Relaxed structures: P63/mmc C(0001) on P-3m1 Sc2C(0001)

13 cells of C(0001) on 7 of Sc2C(0001), with [2-750] along [5-4-10]; the film is strained by −0.7% and −0.7% in the plane and +0.3% along its normal. The learned potential PET-MAD placed the film on the substrate, for up to three pairs of terminations. DFT then relaxed up to 6 Å on each side of the interface, with the rest of the substrate held and the rest of the film rigid, and the same atoms of each slab alone.

The interface (C125Sc42), relaxed in r2SCAN+rVV10:
167
Lattice="-1.6611 8.6314 0 -6.6444 -5.7543 0 0 0 40.32" pbc="T T F"
Sc -6.63 -1.926 7.155
Sc -3.307 -1.926 7.155
Sc -4.968 0.951 7.155
Sc -1.646 0.951 7.155
Sc -6.63 3.828 7.155
Sc -3.307 3.828 7.155
Sc -1.646 6.706 7.155
C -4.97 -2.884 8.319
C -6.631 -0.007 8.319
C -3.309 -0.007 8.319
C -8.292 2.87 8.319
C -4.97 2.87 8.319
C -1.648 2.87 8.319
C -3.309 5.747 8.319
Sc -6.629 -3.843 9.588
Sc -4.968 -0.966 9.588
Sc -1.645 -0.965 9.588
Sc -6.629 1.912 9.588
Sc -3.306 1.912 9.588
Sc -4.968 4.789 9.588
Sc -1.645 4.789 9.588
Sc -6.644 -1.918 12.609
Sc -3.322 -1.918 12.609
Sc -4.983 0.959 12.609
Sc -1.661 0.959 12.609
Sc -6.644 3.836 12.609
Sc -3.322 3.836 12.609
Sc -1.661 6.713 12.609
C -4.983 -2.877 13.844
C -6.644 0 13.844
C -3.322 0 13.844
C 0 0 13.844
C -4.983 2.877 13.844
C -1.661 2.877 13.844
C -3.322 5.754 13.844
Sc -6.644 -3.836 15.079
Sc -4.983 -0.959 15.079
Sc -1.661 -0.959 15.079
Sc -6.644 1.918 15.079
Sc -3.322 1.918 15.079
Sc -4.983 4.795 15.079
Sc -1.661 4.795 15.079
Sc -6.728 -1.852 18.246
Sc -3.4 -1.846 18.241
Sc -5.051 1.018 18.243
Sc -6.721 3.893 18.242
Sc -3.387 3.907 18.241
Sc -1.721 6.793 18.244
Sc -1.742 1.024 18.264
C -5.062 -2.814 19.487
C -3.392 0.046 19.484
C -6.716 0.058 19.455
C -0.068 0.074 19.485
C -5.058 2.941 19.475
C -1.755 2.943 19.489
C -3.396 5.824 19.477
Sc -5.051 4.863 20.623
Sc -6.723 -3.744 20.667
Sc -5.094 -0.898 20.675
Sc -1.7 -0.908 20.666
Sc -6.696 1.948 20.677
Sc -3.428 1.963 20.665
Sc -1.72 4.895 20.674
C -6.853 -1.327 22.814
C -6.721 0.082 22.759
C -5.437 0.669 22.806
C -7.876 0.899 22.794
C -3.271 -2.35 22.925
C -5.698 -2.131 22.893
C -4.425 -1.539 22.943
C -4.287 -0.139 22.921
C -5.311 2.076 22.877
C -7.74 2.3 22.919
C -6.468 2.878 22.937
C -1.483 3.847 22.932
C -3.907 4.067 22.91
C -6.339 4.288 22.929
C -2.628 4.658 22.937
C -2.508 6.059 22.879
C -5.828 -3.538 22.979
C -1.861 -0.358 23.028
C -0.589 0.228 22.982
C -3.012 0.451 22.978
C -0.46 1.634 23.037
C -2.886 1.851 23.025
C -1.608 2.439 22.988
C -4.033 2.665 22.963
C -5.06 4.876 22.973
C -3.662 6.871 22.966
C -5.962 -5.015 26.23
C -4.557 -3.022 26.221
C -6.984 -2.801 26.228
C -3.279 -2.435 26.22
C -5.707 -2.212 26.22
C -3.151 -1.03 26.228
C -5.579 -0.808 26.217
C -1.873 -0.443 26.235
C -4.302 -0.22 26.221
C -6.729 0 26.212
C -1.745 0.962 26.239
C -4.172 1.184 26.225
C -6.601 1.404 26.212
C -0.467 1.548 26.235
C -2.894 1.77 26.235
C -5.323 1.993 26.215
C -7.751 2.212 26.223
C -2.769 3.175 26.23
C -5.196 3.398 26.218
C -1.49 3.762 26.225
C -3.919 3.984 26.22
C -6.346 4.206 26.222
C -1.363 5.167 26.215
C -3.789 5.389 26.22
C -2.512 5.976 26.216
C -2.384 7.38 26.226
C -5.936 -3.485 29.545
C -3.381 -2.304 29.545
C -5.809 -2.083 29.545
C -2.103 -1.714 29.545
C -4.531 -1.493 29.545
C -6.958 -1.272 29.545
C -1.975 -0.312 29.545
C -4.403 -0.091 29.545
C -6.831 0.13 29.545
C -0.697 0.278 29.545
C -3.125 0.499 29.545
C -5.553 0.72 29.545
C -0.57 1.68 29.545
C -2.997 1.901 29.545
C -5.425 2.122 29.545
C -7.853 2.344 29.545
C -1.72 2.491 29.545
C -4.147 2.712 29.545
C -6.575 2.933 29.545
C -1.592 3.893 29.545
C -4.02 4.114 29.545
C -6.447 4.335 29.545
C -2.742 4.704 29.545
C -5.17 4.925 29.545
C -2.614 6.106 29.545
C -1.336 6.696 29.545
C -6.075 -4.893 33.062
C -4.67 -2.901 33.062
C -7.098 -2.679 33.062
C -3.392 -2.311 33.062
C -5.82 -2.09 33.062
C -3.264 -0.909 33.062
C -5.692 -0.688 33.062
C -1.986 -0.319 33.062
C -4.414 -0.098 33.062
C -6.842 0.124 33.062
C -1.859 1.083 33.062
C -4.287 1.304 33.062
C -6.714 1.526 33.062
C -0.581 1.673 33.062
C -3.009 1.894 33.062
C -5.436 2.115 33.062
C -7.864 2.337 33.062
C -2.881 3.296 33.062
C -5.309 3.518 33.062
C -1.603 3.886 33.062
C -4.031 4.107 33.062
C -6.459 4.329 33.062
C -1.475 5.288 33.062
C -3.903 5.509 33.062
C -2.625 6.099 33.062
C -2.498 7.501 33.062

The strained slab of P63/mmc C(0001) alone (C104), relaxed in r2SCAN+rVV10:
104
Lattice="-1.6611 8.6314 0 -6.6444 -5.7543 0 0 0 24" pbc="T T F"
C -5.904 -3.543 7.072
C -3.345 -2.36 7.073
C -5.775 -2.138 7.073
C -2.067 -1.773 7.072
C -4.496 -1.553 7.072
C -6.925 -1.329 7.073
C -1.944 -0.367 7.073
C -4.37 -0.149 7.073
C -6.797 0.076 7.072
C -0.663 0.216 7.072
C -3.094 0.442 7.072
C -5.519 0.662 7.072
C -0.535 1.621 7.073
C -2.961 1.846 7.073
C -5.388 2.066 7.073
C -7.815 2.289 7.073
C -1.683 2.432 7.072
C -4.111 2.654 7.072
C -6.537 2.875 7.072
C -1.558 3.837 7.073
C -3.986 4.059 7.073
C -6.415 4.279 7.073
C -2.708 4.644 7.072
C -5.137 4.867 7.071
C -2.579 6.049 7.072
C -1.302 6.639 7.072
C -5.917 -5.079 10.383
C -4.507 -3.089 10.383
C -6.933 -2.868 10.382
C -3.229 -2.501 10.382
C -5.656 -2.279 10.382
C -3.101 -1.097 10.382
C -5.529 -0.874 10.382
C -1.824 -0.509 10.382
C -4.25 -0.287 10.381
C -6.679 -0.065 10.382
C -1.702 0.896 10.382
C -4.127 1.118 10.383
C -6.552 1.34 10.383
C -0.424 1.483 10.382
C -2.85 1.707 10.381
C -5.275 1.929 10.382
C -7.703 2.148 10.382
C -2.714 3.111 10.383
C -5.147 3.334 10.382
C -1.437 3.697 10.382
C -3.868 3.915 10.383
C -6.3 4.138 10.381
C -1.312 5.102 10.383
C -3.741 5.32 10.382
C -2.463 5.909 10.383
C -2.336 7.314 10.383
C -5.832 -3.578 13.735
C -3.277 -2.397 13.735
C -5.705 -2.176 13.735
C -4.427 -1.586 13.735
C -6.854 -1.365 13.735
C -1.871 -0.406 13.735
C -4.299 -0.184 13.735
C -6.727 0.037 13.735
C -0.593 0.184 13.735
C -3.021 0.406 13.735
C -5.449 0.627 13.735
C -7.877 0.848 13.735
C -0.466 1.586 13.735
C -2.893 1.807 13.735
C -5.321 2.029 13.735
C -7.749 2.25 13.735
C -1.616 2.397 13.735
C -4.043 2.619 13.735
C -6.471 2.84 13.735
C -1.488 3.799 13.735
C -3.916 4.021 13.735
C -6.343 4.242 13.735
C -2.638 4.611 13.735
C -5.066 4.832 13.735
C -2.51 6.013 13.735
C -3.66 6.824 13.735
C -5.971 -4.986 17.252
C -4.566 -2.994 17.252
C -6.994 -2.773 17.252
C -3.288 -2.404 17.252
C -5.716 -2.183 17.252
C -3.16 -1.002 17.252
C -5.588 -0.781 17.252
C -1.882 -0.412 17.252
C -4.31 -0.191 17.252
C -6.738 0.03 17.252
C -1.755 0.99 17.252
C -4.182 1.211 17.252
C -6.61 1.432 17.252
C -0.477 1.579 17.252
C -2.905 1.801 17.252
C -5.332 2.022 17.252
C -7.76 2.243 17.252
C -2.777 3.203 17.252
C -5.205 3.424 17.252
C -1.499 3.793 17.252
C -3.927 4.014 17.252
C -6.355 4.235 17.252
C -1.371 5.195 17.252
C -3.799 5.416 17.252
C -2.521 6.006 17.252
C -2.394 7.408 17.252
